Relaxed crystal structures

Eu2Sc2O5 (Ima2), relaxed in r2SCAN:
{"group": "Ima2", "cell": {"a": 15.53, "b": 5.936, "c": 5.713}, "sites": [["Eu", "8c", 0.1071, 0.0254, 0], ["Sc", "4a", 0, 0, 0.4917], ["Sc", "4b", 0.25, 0.5664, 0.0338], ["O", "4b", 0.25, 0.6254, 0.3839], ["O", "8c", 0.0139, 0.7445, 0.2453], ["O", "8c", 0.1379, 0.0704, 0.4639]]}

EuHfO3 (Pm-3m), relaxed in r2SCAN:
{"group": "Pm-3m", "cell": {"a": 4.113}, "sites": [["Eu", "1a", 0, 0, 0], ["Hf", "1b", 0.5, 0.5, 0.5], ["O", "3c", 0, 0.5, 0.5]]}

EuB2O3F2 (Pmn21), relaxed in r2SCAN:
{"group": "Pmn2_1", "cell": {"a": 7.003, "b": 5.823, "c": 4.319}, "sites": [["Eu", "2a", 0, 0.6001, 0.942], ["B", "4b", 0.1912, 0.1021, 0.0549], ["O", "2a", 0, 0.1829, 1.0121], ["O", "4b", 0.2499, 0.0869, 0.3714], ["F", "4b", 0.3058, 0.3273, 0.941]]}
